Relaxed structures: La4TeSe3At4

In La4TeSe3At4, a fraction x of the La atoms was replaced by Y. Every composition used one cell of 12 atoms with 4 of these sites, and the atoms and the lattice relaxed.

La4TeSe3At4 (Cm), relaxed in r2SCAN+D3(BJ)-ATM (our DFT code):
{"group": "Cm", "cell": {"a": 22.877, "b": 4.942, "c": 8.636, "beta": 97.13}, "sites": [["At", "2a", 0.0711, 0.5, 0.1942], ["At", "2a", 0.0743, 0, 0.6845], ["At", "2a", 0.4257, 0.5, 0.3115], ["At", "2a", 0.4266, 0, 0.806], ["La", "2a", 0.1622, 0, 0.0686], ["La", "2a", 0.1637, 0.5, 0.5419], ["La", "2a", 0.3345, 0, 0.4442], ["La", "2a", 0.3398, 0.5, 0.9481], ["Se", "2a", 0.2015, 0, 0.4007], ["Se", "2a", 0.2995, 0.5, 0.6002], ["Se", "2a", 0.3001, 0, 0.1023], ["Te", "2a", 0.2009, 0.5, 0.8977]]}

La4TeSe3At4 (Cm), relaxed in rev-vdW-DF2 (CP2K):
{"group": "Cm", "cell": {"a": 22.971, "b": 4.953, "c": 8.663, "beta": 97.12}, "sites": [["At", "2a", 0.0698, 0.5, 0.1934], ["At", "2a", 0.073, 0, 0.6842], ["At", "2a", 0.4268, 0.5, 0.3124], ["At", "2a", 0.4279, 0, 0.8062], ["La", "2a", 0.1616, 0, 0.0683], ["La", "2a", 0.163, 0.5, 0.5413], ["La", "2a", 0.335, 0, 0.4445], ["La", "2a", 0.3405, 0.5, 0.9487], ["Se", "2a", 0.2016, 0, 0.4008], ["Se", "2a", 0.2994, 0.5, 0.6007], ["Se", "2a", 0.3, 0, 0.1024], ["Te", "2a", 0.2014, 0.5, 0.8971]]}

La3YTeSe3At4 (Cm), relaxed in rVV10 (our DFT code):
{"group": "Cm", "cell": {"a": 22.77, "b": 4.908, "c": 8.527, "beta": 97.23}, "sites": [["At", "2a", 0.0654, 0.5, 0.1937], ["At", "2a", 0.0687, 0, 0.683], ["At", "2a", 0.4285, 0, 0.819], ["At", "2a", 0.4287, 0.5, 0.2993], ["La", "2a", 0.1572, 0, 0.0653], ["La", "2a", 0.1618, 0.5, 0.5426], ["La", "2a", 0.3383, 0, 0.4439], ["Se", "2a", 0.2027, 0, 0.4001], ["Se", "2a", 0.3025, 0, 0.0926], ["Se", "2a", 0.3028, 0.5, 0.6098], ["Te", "2a", 0.2037, 0.5, 0.902], ["Y", "2a", 0.3399, 0.5, 0.9486]]}

La3YTeSe3At4 (Cm), relaxed in HSE06+D3(BJ) (our DFT code):
{"group": "Cm", "cell": {"a": 22.138, "b": 4.804, "c": 8.349, "beta": 97.29}, "sites": [["At", "2a", 0.0652, 0.5, 0.1932], ["At", "2a", 0.0682, 0, 0.6835], ["At", "2a", 0.4287, 0, 0.8203], ["At", "2a", 0.429, 0.5, 0.2986], ["La", "2a", 0.1573, 0, 0.0649], ["La", "2a", 0.1615, 0.5, 0.5427], ["La", "2a", 0.3385, 0, 0.4438], ["Se", "2a", 0.2029, 0, 0.4004], ["Se", "2a", 0.3016, 0, 0.0926], ["Se", "2a", 0.3023, 0.5, 0.6094], ["Te", "2a", 0.204, 0.5, 0.9015], ["Y", "2a", 0.3406, 0.5, 0.9491]]}

La2Y2TeSe3At4 (Cm), relaxed in rVV10 (our DFT code):
{"group": "Cm", "cell": {"a": 22.743, "b": 4.826, "c": 8.466, "beta": 97.36}, "sites": [["At", "2a", 0.0675, 0.5, 0.208], ["At", "2a", 0.0709, 0, 0.67], ["At", "2a", 0.4293, 0.5, 0.2977], ["At", "2a", 0.4293, 0, 0.8235], ["La", "2a", 0.1574, 0, 0.0676], ["La", "2a", 0.3391, 0, 0.4456], ["Se", "2a", 0.202, 0, 0.4085], ["Se", "2a", 0.2999, 0, 0.095], ["Se", "2a", 0.3008, 0.5, 0.6091], ["Te", "2a", 0.2009, 0.5, 0.8876], ["Y", "2a", 0.1643, 0.5, 0.5388], ["Y", "2a", 0.3384, 0.5, 0.9485]]}

La2Y2TeSe3At4 (Cm), relaxed in r2SCAN+D3(BJ)-ATM (our DFT code):
{"group": "Cm", "cell": {"a": 22.979, "b": 4.785, "c": 8.426, "beta": 97.19}, "sites": [["At", "2a", 0.0719, 0.5, 0.2102], ["At", "2a", 0.0754, 0, 0.669], ["At", "2a", 0.4246, 0, 0.8239], ["At", "2a", 0.4253, 0.5, 0.2951], ["La", "2a", 0.1604, 0, 0.0691], ["La", "2a", 0.3367, 0, 0.445], ["Se", "2a", 0.2032, 0, 0.4083], ["Se", "2a", 0.2986, 0, 0.096], ["Se", "2a", 0.2996, 0.5, 0.6084], ["Te", "2a", 0.2016, 0.5, 0.8874], ["Y", "2a", 0.1669, 0.5, 0.5397], ["Y", "2a", 0.3356, 0.5, 0.9477]]}

La2Y2TeSe3At4 (Cm), relaxed in SCAN+rVV10 (VASP):
{"group": "Cm", "cell": {"a": 22.788, "b": 4.775, "c": 8.433, "beta": 97.38}, "sites": [["At", "2a", 0.0708, 0.5, 0.2078], ["At", "2a", 0.074, 0, 0.6668], ["At", "2a", 0.4259, 0, 0.8264], ["At", "2a", 0.4265, 0.5, 0.2964], ["La", "2a", 0.1602, 0, 0.0682], ["La", "2a", 0.3378, 0, 0.4472], ["Se", "2a", 0.203, 0, 0.4073], ["Se", "2a", 0.2989, 0, 0.0979], ["Se", "2a", 0.3, 0.5, 0.6096], ["Te", "2a", 0.201, 0.5, 0.8854], ["Y", "2a", 0.1657, 0.5, 0.5377], ["Y", "2a", 0.336, 0.5, 0.9492]]}

La2Y2TeSe3At4 (Cm), relaxed in HSE06+D3(BJ) (our DFT code):
{"group": "Cm", "cell": {"a": 22.133, "b": 4.707, "c": 8.314, "beta": 97.39}, "sites": [["At", "2a", 0.0703, 0.5, 0.1744], ["At", "2a", 0.0705, 0, 0.7032], ["At", "2a", 0.4292, 0.5, 0.3319], ["At", "2a", 0.4326, 0, 0.7922], ["La", "2a", 0.1607, 0.5, 0.5538], ["La", "2a", 0.3422, 0.5, 0.9322], ["Se", "2a", 0.1997, 0, 0.3902], ["Se", "2a", 0.2008, 0.5, 0.9035], ["Se", "2a", 0.2975, 0.5, 0.5922], ["Te", "2a", 0.2988, 0, 0.1139], ["Y", "2a", 0.1613, 0, 0.051], ["Y", "2a", 0.3364, 0, 0.4615]]}

La2Y2TeSe3At4 (Cm), relaxed in rev-vdW-DF2 (CP2K):
{"group": "Cm", "cell": {"a": 23.098, "b": 4.787, "c": 8.428, "beta": 97.18}, "sites": [["At", "2a", 0.0707, 0.5, 0.2085], ["At", "2a", 0.0744, 0, 0.6701], ["At", "2a", 0.4257, 0, 0.823], ["At", "2a", 0.4263, 0.5, 0.2966], ["La", "2a", 0.1599, 0, 0.0689], ["La", "2a", 0.3372, 0, 0.4453], ["Se", "2a", 0.2033, 0, 0.4094], ["Se", "2a", 0.2986, 0, 0.0953], ["Se", "2a", 0.2991, 0.5, 0.609], ["Te", "2a", 0.2026, 0.5, 0.8868], ["Y", "2a", 0.1657, 0.5, 0.5391], ["Y", "2a", 0.3366, 0.5, 0.9479]]}

LaY3TeSe3At4 (Cm), relaxed in rVV10 (our DFT code) (doubtful: it relaxed to a cell whose proportions differ from the given one's by over 8%):
{"group": "Cm", "cell": {"a": 22.77, "b": 4.759, "c": 8.344, "beta": 96.92}, "sites": [["At", "2a", 0.0692, 0, 0.7024], ["At", "2a", 0.0702, 0.5, 0.1795], ["At", "2a", 0.4287, 0.5, 0.3211], ["At", "2a", 0.4295, 0, 0.8042], ["La", "2a", 0.161, 0.5, 0.555], ["Se", "2a", 0.2016, 0.5, 0.9066], ["Se", "2a", 0.202, 0, 0.3906], ["Se", "2a", 0.2992, 0.5, 0.5995], ["Te", "2a", 0.3005, 0, 0.1016], ["Y", "2a", 0.1616, 0, 0.0521], ["Y", "2a", 0.3373, 0, 0.4589], ["Y", "2a", 0.3391, 0.5, 0.9285]]}

LaY3TeSe3At4 (Cm), relaxed in HSE06+D3(BJ) (our DFT code):
{"group": "Cm", "cell": {"a": 22.148, "b": 4.615, "c": 8.253, "beta": 96.91}, "sites": [["At", "2a", 0.0705, 0, 0.6735], ["At", "2a", 0.0709, 0.5, 0.1936], ["At", "2a", 0.4297, 0, 0.8242], ["At", "2a", 0.431, 0.5, 0.2951], ["La", "2a", 0.3395, 0, 0.4464], ["Se", "2a", 0.2018, 0, 0.4004], ["Se", "2a", 0.2975, 0, 0.098], ["Se", "2a", 0.2978, 0.5, 0.6122], ["Te", "2a", 0.1992, 0.5, 0.8936], ["Y", "2a", 0.1617, 0.5, 0.5402], ["Y", "2a", 0.1622, 0, 0.0739], ["Y", "2a", 0.3381, 0.5, 0.9487]]}

Y4TeSe3At4 (Cm), relaxed in rVV10 (our DFT code) (doubtful: two programs disagree under rVV10):
{"group": "Cm", "cell": {"a": 23.024, "b": 4.658, "c": 8.178, "beta": 96.65}, "sites": [["At", "2a", 0.0711, 0.5, 0.1925], ["At", "2a", 0.0716, 0, 0.6874], ["At", "2a", 0.429, 0.5, 0.3174], ["At", "2a", 0.4318, 0, 0.8073], ["Se", "2a", 0.1994, 0.5, 0.896], ["Se", "2a", 0.2009, 0, 0.4002], ["Se", "2a", 0.297, 0.5, 0.5995], ["Te", "2a", 0.2966, 0, 0.102], ["Y", "2a", 0.1595, 0, 0.052], ["Y", "2a", 0.1634, 0.5, 0.5551], ["Y", "2a", 0.3387, 0, 0.4602], ["Y", "2a", 0.341, 0.5, 0.9305]]}

Y4TeSe3At4 (Cm), relaxed in SCAN+rVV10 (VASP):
{"group": "Cm", "cell": {"a": 22.923, "b": 4.642, "c": 8.118, "beta": 96.45}, "sites": [["At", "2a", 0.0709, 0.5, 0.196], ["At", "2a", 0.074, 0, 0.6861], ["At", "2a", 0.4256, 0.5, 0.3111], ["At", "2a", 0.4262, 0, 0.8038], ["Se", "2a", 0.2033, 0, 0.4019], ["Se", "2a", 0.2983, 0.5, 0.5986], ["Se", "2a", 0.2997, 0, 0.1017], ["Te", "2a", 0.204, 0.5, 0.8995], ["Y", "2a", 0.1608, 0, 0.0708], ["Y", "2a", 0.1634, 0.5, 0.5422], ["Y", "2a", 0.3342, 0, 0.4422], ["Y", "2a", 0.3394, 0.5, 0.9461]]}

Y4TeSe3At4 (Cm), relaxed in HSE06+D3(BJ) (our DFT code):
{"group": "Cm", "cell": {"a": 22.387, "b": 4.563, "c": 8.006, "beta": 96.79}, "sites": [["At", "2a", 0.0678, 0.5, 0.1927], ["At", "2a", 0.0712, 0, 0.6835], ["At", "2a", 0.4286, 0.5, 0.3137], ["At", "2a", 0.4292, 0, 0.807], ["Se", "2a", 0.2035, 0, 0.4], ["Se", "2a", 0.2982, 0.5, 0.6004], ["Se", "2a", 0.2997, 0, 0.103], ["Te", "2a", 0.2039, 0.5, 0.8982], ["Y", "2a", 0.1587, 0, 0.068], ["Y", "2a", 0.1617, 0.5, 0.5401], ["Y", "2a", 0.3364, 0, 0.4448], ["Y", "2a", 0.3409, 0.5, 0.9486]]}

Y4TeSe3At4 (Cm), relaxed in rev-vdW-DF2 (CP2K):
{"group": "Cm", "cell": {"a": 23.313, "b": 4.622, "c": 8.108, "beta": 96.52}, "sites": [["At", "2a", 0.0743, 0.5, 0.1939], ["At", "2a", 0.0746, 0, 0.688], ["At", "2a", 0.4258, 0.5, 0.3162], ["At", "2a", 0.4288, 0, 0.806], ["Se", "2a", 0.2008, 0.5, 0.8966], ["Se", "2a", 0.2024, 0, 0.4007], ["Se", "2a", 0.2956, 0.5, 0.5994], ["Te", "2a", 0.2952, 0, 0.1012], ["Y", "2a", 0.161, 0, 0.0521], ["Y", "2a", 0.1651, 0.5, 0.5558], ["Y", "2a", 0.3368, 0, 0.4598], ["Y", "2a", 0.3395, 0.5, 0.9302]]}
